Relaxed structures from a DFT study of Zn on Hf's site near the interface of amorphous HfO2 on amorphous In3GaZn2O8

They can include metastable forms and reference structures, such as a clean host or a free molecule. Learned potentials proposed many of the starting structures, and made any amorphous part.

A periodic cell (Ga10Hf39In30O160Zn21), relaxed in HSE06:
260
Lattice="11 0 0 0 11 0 0 0 26.6804" pbc="T T T"
In 1.718 9.187 0.234
O 4.322 5.745 0.316
O 5.027 0.014 0.541
Ga 0.831 4.037 0.741
O 3.486 8.261 0.708
O 10.466 5.318 0.847
In 9.657 1.771 0.963
O 0.431 7.694 1.046
Zn 5.045 1.874 1.103
O 7.031 5.284 1.396
Zn 6.899 7.372 1.427
O 8.86 7.297 1.464
O 7.452 9.624 1.46
In 9.607 9.351 1.765
In 1.901 0.89 1.915
O 0.598 2.537 1.887
O 0.696 10.144 1.872
O 1.918 5.031 1.958
In 4.84 9.497 1.953
In 3.657 6.502 2.091
Zn 7.211 0.387 2.253
In 8.895 5.24 2.327
O 3.543 2.123 2.434
Zn 5.935 4.12 2.427
Ga 0.736 6.436 2.388
O 9.236 0.369 2.484
O 6.445 2.271 2.494
O 9.179 3.182 2.772
O 5.374 7.604 2.755
O 3.098 10.382 2.929
O 2.113 7.338 3.249
Zn 3.019 3.791 3.271
O 4.597 5.018 3.431
O 5.764 10.69 3.532
O 10.473 5.975 3.618
In 1.514 9.224 3.696
Zn 4.197 0.817 3.851
O 10.237 9.063 3.864
Zn 7.751 2.414 3.962
In 10.996 3.312 4.004
O 7.888 5.619 4.223
O 0.643 1.25 4.309
In 9.919 0.084 4.524
O 1.836 3.982 4.748
In 5.745 6.574 4.662
In 9.213 7.368 4.677
O 7.993 0.667 4.947
O 7.258 8.092 4.866
In 6.611 9.934 5.321
O 3.45 1.295 5.509
O 9.8 3.678 5.636
O 7.059 3.091 5.675
O 3.804 6.903 5.673
O 1.814 9.283 5.743
Ga 8.085 4.647 5.843
In 2.581 5.249 6.216
In 1.507 1.083 6.261
O 6.312 5.514 6.348
O 4.716 9.703 6.321
O 10.62 0.006 6.535
Ga 3.325 8.464 6.522
O 9.886 7.903 6.55
Ga 4.245 0.4 6.927
Zn 5.503 3.598 6.883
In 7.611 1.425 6.954
Zn 0.293 9.153 6.993
O 7.409 10.363 7.207
O 5.551 1.578 7.403
O 8.805 5.299 7.442
O 3.826 4.267 7.492
O 1.006 5.493 7.484
In 10.558 3.955 7.668
O 2.718 0.269 7.917
O 0.833 2.229 7.919
Ga 9.143 7.026 7.946
O 9.063 2.305 8.073
Zn 6.362 6.054 8.172
O 2.788 8.111 8.252
In 10.284 0.575 8.582
O 7.535 7.548 8.742
O 6.324 4.091 8.813
O 0.456 9.761 8.875
Zn 1.457 6.712 8.979
In 7.021 9.652 9.093
O 10.405 7.01 9.29
Zn 5.417 1.343 9.425
Zn 2.112 1.94 9.369
In 4.289 4.482 9.541
In 2.591 9.788 9.542
O 5.021 10.412 9.572
O 7.283 1.287 9.749
O 9.019 10.052 9.746
In 8.006 3.37 9.771
O 10.018 4.237 9.795
O 5.255 6.428 9.825
O 3.97 2.473 9.889
O 2.643 5.664 10.257
Ga 10.485 8.8 10.273
O 10.408 1.203 10.536
O 1.298 8.039 10.732
O 2.292 0.46 10.75
Ga 9.79 5.907 10.792
In 6.988 7.052 11.003
In 3.76 7.191 11.134
O 1.637 2.988 11.186
O 8 5.274 11.179
O 6.63 9.07 11.158
In 8.506 0.594 11.268
O 9.163 7.672 11.323
O 3.564 9.161 11.512
Ga 5.155 10.146 11.537
In 10.6 3.039 11.587
O 8.505 2.723 11.803
Zn 0.742 0.395 11.873
In 3.543 1.944 11.927
O 4.024 4.083 12.137
In 2.011 4.804 12.126
O 10.781 9.698 12.112
O 5.409 0.911 12.217
O 10.846 5.232 12.195
O 5.379 6.76 12.537
In 1.284 8.315 12.806
Zn 8.066 4.239 12.947
O 8.037 10.702 13.039
In 9.1 8.799 13.09
O 10.831 1.555 13.174
O 2.597 6.621 13.178
Ga 4.962 5.116 13.29
O 2.615 1.055 13.579
O 5.196 9.886 13.646
O 6.399 4.153 13.83
O 10.673 7.483 13.895
O 1.235 3.976 13.971
O 7.712 7.683 14.03
Zn 5.869 8.079 13.955
Hf 6.351 0.461 14.203
Zn 3.373 10.4 14.32
Hf 10.947 5.577 14.436
O 9.142 4.681 14.504
Zn 9.774 0.843 14.718
Hf 1.192 2.077 14.716
O 2.209 8.814 14.654
O 4.34 5.35 15.038
O 5.238 1.996 15.114
Hf 3.127 7.035 15.347
O 0.49 0.057 15.414
O 8.059 0.562 15.386
Zn 8.293 6.721 15.553
O 4.888 8.019 15.642
O 10.428 2.576 15.661
Hf 5.846 3.954 15.801
O 1.484 5.951 15.85
O 5.843 10.802 16.145
O 2.479 2.44 16.247
O 3.129 10.776 16.27
O 10.005 5.967 16.364
O 7.486 2.874 16.468
O 7.047 5.449 16.487
Hf 9.247 3.928 16.593
Hf 1.374 9.805 16.66
Hf 4.353 1.257 16.844
O 7.654 8.063 16.934
Hf 5.826 8.982 17.152
Hf 7.811 0.992 17.334
O 2.535 7.887 17.253
O 10.843 8.371 17.322
O 4.685 3.459 17.372
O 9.505 10.789 17.637
O 0.146 4.107 17.675
Hf 0.693 6.508 17.69
Hf 2.052 3.367 17.941
O 5.954 1.311 18.314
O 9.294 2.163 18.255
Hf 9.056 8.886 18.253
Hf 7.064 6.098 18.425
O 5.337 7.433 18.4
O 8.612 4.664 18.516
O 4.507 9.931 18.509
O 7.241 10.093 18.477
O 1.31 10.744 18.457
O 3.39 1.926 18.686
O 2.232 5.234 18.704
Hf 10.504 0.63 19.226
O 0.932 2.176 19.167
Hf 5.277 3.039 19.433
O 5.957 4.891 19.421
O 8.338 7.348 19.362
Hf 3.623 8.177 19.352
Hf 10.162 3.778 19.519
O 10.754 5.884 19.47
O 1.512 7.763 19.655
O 10.063 9.557 19.928
Hf 5.915 10.689 20.008
Hf 2.522 0.688 20.075
O 6.941 2.533 20.435
Hf 1.525 5.838 20.646
O 4.574 1.055 20.719
O 9.837 2.059 20.739
O 3.623 6.622 20.665
O 2.731 9.724 20.713
Zn 9.425 6.756 20.866
O 5.094 9.034 20.877
O 0.649 0.231 20.993
O 0.602 4.002 21.044
O 4.324 3.66 21.146
Hf 0.715 9.075 21.162
O 8.913 4.834 21.43
O 7.344 10.635 21.366
O 2.345 1.906 21.726
O 0.209 7.064 21.843
Hf 7.476 3.39 22.049
Hf 0.368 2.152 22.08
O 8.102 7.577 22.102
Hf 4.4 5.463 22.182
O 6.416 5.12 22.422
O 2.303 5.622 22.526
Hf 3.948 9.113 22.578
Hf 8.218 9.473 22.631
Hf 4.166 2.118 22.652
O 2.015 8.593 22.82
O 10.235 9.428 22.76
O 8.95 5.14 22.851
O 4.236 0.011 23.11
O 4.898 7.333 23.222
O 6.223 2.304 23.259
O 8.91 2.543 23.338
O 4.066 4.025 23.622
O 0.623 0.65 23.714
Hf 7.231 6.591 23.665
O 0.461 3.215 23.822
Hf 1.354 6.868 23.759
O 7.25 8.622 24.243
O 8.614 10.857 24.271
O 3.228 1.793 24.562
Hf 9.752 4.149 24.603
Hf 7.564 1.65 24.715
Hf 10.522 10.218 24.656
O 3.807 9.167 24.823
O 0.01 5.842 24.881
O 6.149 0.168 24.963
O 5.8 5.808 25.02
O 2.847 6.308 24.996
O 8.547 6.11 25.175
O 0.588 8.464 25.205
Hf 4.147 0.083 25.26
Hf 1.192 1.847 25.255
O 8.053 3.46 25.527
Hf 3.83 4.327 25.578
Hf 4.522 7.358 25.576
Hf 7.32 9.837 26.051
O 10.858 0.519 26.185
O 10.6 3.053 26.182
O 9.31 9.083 26.177
O 2.159 3.485 26.267
Zn 6.733 4.632 26.28
Hf 10.052 7.057 26.296
O 5.247 3.171 26.39
O 2.383 0.244 26.489
O 6.056 8.286 26.566
O 7.97 0.913 26.654

A periodic cell (Ga10Hf39In30O160Zn21, net moment 2 μB), relaxed in HSE06:
260
Lattice="11 0 0 0 11 0 0 0 26.6804" pbc="T T T"
O 4.321 5.767 0.302
In 1.703 9.209 0.253
O 5.01 0.029 0.545
O 3.463 8.269 0.713
Ga 0.837 4.033 0.772
O 10.502 5.342 0.899
In 9.633 1.777 0.965
Zn 5.029 1.885 1.104
O 0.405 7.738 1.101
O 7.024 5.288 1.409
Zn 6.895 7.373 1.421
O 8.854 7.307 1.548
O 7.434 9.612 1.459
In 9.603 9.356 1.784
In 1.899 0.906 1.948
O 0.602 2.556 1.939
In 4.842 9.494 1.943
O 0.694 10.174 1.898
O 1.936 5.038 1.974
In 3.654 6.51 2.087
Zn 7.197 0.392 2.212
In 8.888 5.239 2.341
O 3.546 2.132 2.449
Zn 5.923 4.116 2.413
Ga 0.729 6.433 2.399
O 9.222 0.372 2.485
O 6.433 2.268 2.498
O 9.165 3.181 2.781
O 5.369 7.606 2.76
O 3.106 10.383 2.936
Zn 3.019 3.802 3.284
O 2.111 7.331 3.267
O 4.601 5.021 3.434
O 5.774 10.688 3.528
O 10.484 5.948 3.647
In 1.521 9.222 3.696
Zn 4.214 0.819 3.845
O 10.243 9.07 3.883
Zn 7.739 2.403 3.958
In 10.994 3.328 4.008
O 7.89 5.615 4.238
O 0.645 1.256 4.319
In 9.924 0.092 4.518
In 5.752 6.565 4.658
In 9.218 7.366 4.669
O 1.841 3.969 4.772
O 7.262 8.083 4.882
O 7.998 0.664 4.954
In 6.619 9.929 5.311
O 3.46 1.298 5.505
O 7.061 3.086 5.68
O 9.803 3.671 5.651
O 3.815 6.895 5.682
O 1.827 9.283 5.748
Ga 8.09 4.641 5.849
In 2.59 5.247 6.22
In 1.516 1.091 6.254
O 4.725 9.701 6.323
O 6.313 5.506 6.355
O 10.627 0.007 6.535
Ga 3.337 8.46 6.518
O 9.892 7.895 6.55
Ga 4.252 0.399 6.914
In 7.617 1.419 6.948
Zn 5.508 3.596 6.879
Zn 0.296 9.151 6.979
O 7.41 10.357 7.21
O 5.558 1.571 7.41
O 3.83 4.255 7.498
O 8.806 5.293 7.456
O 1.018 5.487 7.498
In 10.565 3.952 7.669
O 2.734 0.277 7.921
O 0.839 2.226 7.921
Ga 9.152 7.022 7.946
O 9.062 2.299 8.081
Zn 6.378 6.05 8.173
O 2.817 8.102 8.257
In 10.293 0.569 8.57
O 6.335 4.085 8.823
O 7.546 7.545 8.754
O 0.471 9.755 8.869
Zn 1.476 6.707 8.98
In 7.034 9.651 9.096
Zn 2.139 1.925 9.349
O 10.416 7.006 9.294
Zn 5.424 1.323 9.418
In 4.306 4.476 9.538
In 2.613 9.779 9.533
O 5.028 10.39 9.598
O 9.033 10.041 9.744
O 7.287 1.257 9.764
In 8.013 3.347 9.77
O 10.022 4.228 9.801
O 5.27 6.429 9.834
O 3.988 2.465 9.893
O 2.664 5.649 10.264
Ga 10.499 8.791 10.257
O 10.415 1.201 10.52
O 2.317 0.448 10.742
O 1.336 8.035 10.715
Ga 9.795 5.896 10.788
In 6.999 7.049 11.005
In 3.769 7.189 11.132
O 1.653 2.971 11.192
O 8.006 5.264 11.194
O 6.671 9.081 11.187
In 8.526 0.57 11.271
O 9.168 7.656 11.32
In 10.611 3.032 11.58
O 3.582 9.154 11.553
Ga 5.178 10.135 11.557
Zn 0.748 0.378 11.826
O 8.513 2.702 11.801
In 3.559 1.932 11.918
In 2.037 4.782 12.128
O 10.791 9.684 12.079
O 5.437 0.913 12.232
O 4.052 4.067 12.152
O 10.873 5.234 12.183
O 5.386 6.763 12.551
In 1.307 8.326 12.785
Zn 8.058 4.212 12.94
O 10.852 1.527 13.143
In 9.111 8.778 13.081
O 8.121 10.719 13.093
O 2.578 6.602 13.184
Ga 4.983 5.112 13.298
O 2.656 1.028 13.574
O 5.243 9.89 13.664
O 6.426 4.184 13.888
O 10.687 7.497 13.874
O 1.232 3.944 13.977
Zn 5.889 8.072 13.983
O 7.733 7.668 14.056
Hf 6.353 0.506 14.205
Zn 3.404 10.37 14.314
Hf 10.972 5.592 14.389
O 9.231 4.563 14.46
Zn 9.764 0.734 14.641
O 2.228 8.804 14.633
Hf 1.21 2.024 14.677
O 4.317 5.352 15.031
O 5.253 2.029 15.146
Hf 3.12 7.036 15.333
O 8.035 0.699 15.387
O 0.479 10.975 15.355
Zn 8.274 6.755 15.62
O 10.451 2.428 15.653
O 4.87 8.04 15.656
O 1.468 5.965 15.827
Hf 5.817 4 15.853
O 5.849 10.836 16.148
O 2.468 2.392 16.231
O 9.975 5.945 16.318
O 3.135 10.753 16.261
O 7.498 2.991 16.548
Hf 9.366 3.842 16.461
O 6.905 5.58 16.496
Hf 1.37 9.789 16.654
Hf 4.32 1.27 16.85
O 7.587 8.124 16.956
O 2.497 7.896 17.247
Hf 5.757 9.064 17.158
Hf 7.779 1.037 17.345
O 10.796 8.372 17.317
O 4.58 3.493 17.376
O 0.175 4.094 17.594
O 9.455 10.823 17.643
Hf 0.676 6.506 17.671
Hf 2.094 3.376 17.913
O 5.933 1.351 18.308
O 9.264 2.216 18.267
Hf 9.027 8.907 18.267
O 8.649 4.742 18.392
Hf 6.911 6.261 18.396
O 5.273 7.489 18.424
O 1.288 10.749 18.44
O 4.459 9.975 18.526
O 7.198 10.122 18.505
O 3.374 1.906 18.685
O 2.2 5.245 18.698
O 0.933 2.202 19.15
Hf 10.502 0.621 19.229
O 6.022 4.858 19.319
O 8.342 7.318 19.337
O 10.709 5.839 19.392
Hf 3.546 8.213 19.387
Hf 5.265 3.04 19.474
Hf 10.228 3.713 19.522
O 1.451 7.76 19.649
O 10.021 9.589 19.924
Hf 2.505 0.701 20.095
Hf 5.889 10.697 20.052
O 6.887 2.552 20.503
Hf 1.477 5.842 20.649
O 4.544 1.071 20.732
O 9.861 2.001 20.729
O 3.57 6.631 20.654
O 2.679 9.719 20.715
O 8.775 4.647 20.814
Zn 9.329 6.602 20.922
O 5.036 9.047 20.888
O 0.638 0.216 20.994
O 4.268 3.703 21.129
O 0.546 4.001 21.074
Hf 0.65 9.063 21.177
O 7.297 10.596 21.41
O 2.313 1.914 21.743
O 0.141 7.036 21.812
Hf 0.334 2.111 22.134
Hf 7.521 3.492 22.094
O 8.083 7.53 22.116
Hf 4.346 5.502 22.217
O 6.347 5.168 22.372
O 2.239 5.631 22.525
Hf 3.876 9.139 22.598
Hf 4.161 2.152 22.665
Hf 8.188 9.424 22.662
O 1.942 8.596 22.816
O 10.209 9.412 22.768
O 4.204 0.037 23.116
O 8.73 5.054 23.101
O 4.744 7.365 23.245
O 6.211 2.356 23.281
O 8.922 2.48 23.34
O 4.021 4.044 23.623
O 0.61 0.644 23.732
Hf 7.304 6.49 23.716
Hf 1.316 6.871 23.784
O 0.446 3.213 23.852
O 7.263 8.56 24.272
O 8.591 10.817 24.289
O 3.223 1.817 24.575
Hf 9.721 4.148 24.603
Hf 7.549 1.638 24.701
Hf 10.503 10.21 24.678
O 3.746 9.196 24.837
O 10.929 5.875 24.868
O 6.134 0.144 24.952
O 5.763 5.797 24.979
O 2.793 6.31 25.019
O 0.58 8.472 25.227
Hf 4.132 0.102 25.27
Hf 1.181 1.853 25.288
O 8.455 6.147 25.429
Hf 4.495 7.37 25.55
O 8.049 3.419 25.556
Hf 3.829 4.329 25.594
Hf 7.31 9.82 26.05
O 10.839 0.513 26.193
O 10.612 3.051 26.241
O 9.306 9.085 26.211
O 2.162 3.482 26.294
Zn 6.764 4.669 26.273
Hf 10.031 7.061 26.344
O 5.247 3.194 26.41
O 2.367 0.274 26.506
O 6.013 8.291 26.572
O 7.948 0.892 26.66

A periodic cell (Ga10Hf39In30O160Zn21, charge -1, net moment 1 μB), relaxed in HSE06:
260
Lattice="11 0 0 0 11 0 0 0 26.6804" pbc="T T T"
O 4.275 5.79 0.329
In 1.674 9.228 0.252
O 5.004 0.029 0.546
O 3.431 8.287 0.731
Ga 0.85 4.051 0.768
In 9.62 1.801 0.944
O 10.497 5.362 0.899
Zn 5.014 1.877 1.097
O 0.359 7.783 1.124
O 7.016 5.308 1.412
Zn 6.895 7.385 1.389
O 7.402 9.612 1.462
O 8.845 7.332 1.639
In 9.593 9.373 1.788
O 0.598 2.584 1.95
In 4.847 9.498 1.946
O 0.691 10.206 1.907
In 1.89 0.927 1.953
O 1.921 5.056 1.987
In 3.633 6.529 2.117
Zn 7.191 0.412 2.176
Zn 5.879 4.114 2.332
In 8.873 5.243 2.344
Ga 0.7 6.45 2.387
O 9.214 0.388 2.476
O 3.539 2.144 2.45
O 6.411 2.271 2.501
O 9.15 3.187 2.777
O 5.361 7.611 2.763
O 3.108 10.397 2.94
Zn 3.012 3.813 3.284
O 2.08 7.341 3.278
O 4.599 5.02 3.425
O 5.775 10.701 3.528
O 10.485 5.928 3.655
In 1.516 9.241 3.69
Zn 4.218 0.832 3.84
Zn 7.715 2.41 3.949
O 10.245 9.092 3.893
In 10.99 3.357 3.998
O 7.891 5.618 4.249
O 0.644 1.275 4.318
In 9.922 0.116 4.506
In 5.764 6.555 4.644
In 9.215 7.376 4.642
O 1.844 3.966 4.782
O 7.261 8.084 4.887
O 7.996 0.673 4.953
In 6.62 9.934 5.299
O 3.463 1.305 5.504
O 7.064 3.087 5.684
O 9.806 3.673 5.654
O 3.817 6.894 5.671
O 1.831 9.291 5.745
Ga 8.094 4.641 5.852
In 1.517 1.1 6.246
In 2.598 5.249 6.22
O 4.727 9.702 6.317
O 6.31 5.505 6.355
O 10.628 0.012 6.528
O 9.893 7.886 6.535
Ga 3.339 8.46 6.506
Ga 4.253 0.398 6.908
In 7.621 1.416 6.945
Zn 5.51 3.594 6.876
Zn 0.29 9.152 6.962
O 7.412 10.354 7.203
O 5.561 1.567 7.407
O 3.835 4.252 7.5
O 8.803 5.287 7.464
O 1.024 5.486 7.497
In 10.571 3.951 7.666
O 2.735 0.277 7.916
O 0.844 2.226 7.92
Ga 9.154 7.02 7.934
O 9.067 2.294 8.077
Zn 6.381 6.046 8.172
O 2.827 8.096 8.246
In 10.301 0.564 8.565
O 7.55 7.542 8.746
O 6.34 4.076 8.822
O 0.477 9.748 8.855
Zn 1.485 6.706 8.976
In 7.037 9.647 9.088
Zn 2.143 1.916 9.346
O 10.418 7.002 9.283
Zn 5.43 1.312 9.416
In 4.314 4.465 9.541
In 2.622 9.771 9.524
O 5.028 10.381 9.592
O 9.04 10.033 9.734
O 7.294 1.243 9.754
In 8.023 3.339 9.762
O 10.034 4.218 9.797
O 5.279 6.419 9.833
O 3.994 2.453 9.888
Ga 10.507 8.786 10.247
O 2.67 5.64 10.256
O 10.423 1.194 10.516
O 2.322 0.436 10.736
O 1.341 8.027 10.701
Ga 9.805 5.889 10.777
In 7.009 7.044 11.002
In 3.777 7.174 11.135
O 1.66 2.958 11.185
O 8.016 5.257 11.184
O 6.676 9.074 11.175
In 8.534 0.56 11.265
O 9.175 7.649 11.313
O 3.586 9.142 11.542
In 10.618 3.022 11.587
Ga 5.182 10.123 11.557
Zn 0.757 0.373 11.828
O 8.519 2.692 11.787
In 3.569 1.918 11.915
O 4.065 4.059 12.132
In 2.046 4.768 12.121
O 10.802 9.675 12.066
O 5.444 0.9 12.222
O 10.885 5.226 12.168
O 5.4 6.756 12.547
In 1.324 8.322 12.773
Zn 8.066 4.202 12.929
O 10.858 1.516 13.144
In 9.125 8.77 13.077
O 8.13 10.704 13.081
O 2.589 6.589 13.16
Ga 4.992 5.102 13.287
O 2.665 1.014 13.568
O 5.25 9.876 13.655
O 6.434 4.169 13.865
O 10.702 7.491 13.855
O 1.237 3.925 13.967
O 7.746 7.657 14.048
Zn 5.9 8.06 13.989
Hf 6.359 0.492 14.213
Zn 3.416 10.362 14.327
O 9.264 4.519 14.431
Hf 10.986 5.586 14.376
O 2.253 8.785 14.614
Zn 9.782 0.703 14.653
Hf 1.224 2.006 14.685
O 4.316 5.337 15.011
O 5.255 2.01 15.124
Hf 3.131 7.025 15.333
O 0.494 10.937 15.34
O 8.046 0.661 15.386
Zn 8.274 6.753 15.625
O 10.474 2.375 15.669
O 4.881 8.03 15.656
Hf 5.831 3.991 15.842
O 1.474 5.958 15.809
O 5.846 10.823 16.145
O 2.467 2.397 16.242
O 9.981 5.935 16.28
O 3.134 10.755 16.262
Hf 9.386 3.82 16.434
O 7.515 2.973 16.506
O 6.869 5.598 16.461
Hf 1.38 9.765 16.667
Hf 4.329 1.276 16.852
O 7.599 8.112 16.961
O 2.503 7.887 17.233
Hf 5.766 9.052 17.168
Hf 7.792 1.024 17.348
O 10.795 8.35 17.322
O 4.624 3.457 17.356
O 0.164 4.092 17.59
Hf 0.676 6.478 17.671
O 9.462 10.81 17.651
Hf 2.052 3.356 17.938
O 5.952 1.337 18.312
O 9.242 2.211 18.282
O 8.652 4.771 18.252
Hf 9.036 8.889 18.289
Hf 6.928 6.246 18.386
O 5.278 7.478 18.426
O 1.3 10.704 18.445
O 4.463 9.964 18.53
O 7.203 10.107 18.499
O 3.389 1.901 18.684
O 2.209 5.237 18.682
O 0.946 2.143 19.142
Hf 10.507 0.62 19.239
O 6.047 4.832 19.291
O 10.718 5.843 19.386
O 8.336 7.307 19.357
Hf 3.553 8.2 19.398
Hf 5.277 3.025 19.487
Hf 10.11 3.744 19.572
O 1.461 7.752 19.645
O 10.022 9.581 19.937
Hf 2.517 0.681 20.086
Hf 5.897 10.691 20.052
O 6.845 2.539 20.561
Hf 1.462 5.822 20.645
O 4.549 1.052 20.732
O 9.876 1.966 20.735
O 3.567 6.623 20.664
O 2.689 9.699 20.725
O 8.838 4.574 20.856
O 5.045 9.038 20.897
O 0.657 0.197 20.997
O 0.599 3.966 21.024
Zn 9.268 6.498 20.964
O 4.258 3.706 21.129
Hf 0.651 9.043 21.174
O 7.323 10.588 21.383
O 2.344 1.887 21.74
O 0.124 7.021 21.811
Hf 0.374 2.107 22.105
Hf 7.566 3.615 22.065
Hf 4.326 5.494 22.225
O 8.094 7.526 22.16
O 6.317 5.248 22.314
O 2.211 5.638 22.535
Hf 3.876 9.132 22.603
Hf 4.201 2.151 22.663
Hf 8.204 9.432 22.651
O 1.94 8.578 22.818
O 10.224 9.415 22.78
O 4.223 0.024 23.118
O 6.217 2.401 23.317
O 8.934 2.527 23.338
O 4.763 7.374 23.279
O 8.537 5.09 23.392
O 4.001 4.036 23.625
O 0.627 0.649 23.739
O 0.485 3.21 23.833
Hf 7.199 6.563 23.761
Hf 1.264 6.875 23.779
O 7.225 8.648 24.255
O 8.596 10.86 24.273
O 3.248 1.812 24.576
Hf 9.754 4.081 24.583
Hf 7.545 1.673 24.692
Hf 10.496 10.236 24.68
O 10.817 5.906 24.847
O 3.705 9.2 24.848
O 6.129 0.183 24.964
O 5.678 5.756 24.996
O 2.743 6.324 25.025
O 0.559 8.49 25.23
Hf 4.133 0.098 25.269
Hf 1.215 1.857 25.29
O 8.119 3.392 25.65
Hf 3.87 4.34 25.602
O 8.268 6.388 25.605
Hf 4.431 7.38 25.581
Hf 7.295 9.843 26.047
O 10.846 0.538 26.198
O 10.658 3.062 26.242
Zn 6.853 4.734 26.245
O 9.296 9.134 26.233
O 2.191 3.492 26.304
Hf 9.97 7.081 26.352
O 2.368 0.292 26.512
O 5.275 3.229 26.461
O 5.979 8.307 26.557
O 7.935 0.886 26.674
